Relaxed crystal structures

Ti12Ir2PtSi (Fm-3), relaxed in r2SCAN:
{"group": "Fm-3", "cell": {"a": 10.013}, "sites": [["Si", "4a", 0, 0, 0], ["Pt", "4b", 0.5, 0.5, 0.5], ["Ir", "8c", 0.25, 0.25, 0.25], ["Ti", "48h", 0, 0.2512, 0.1251]]}
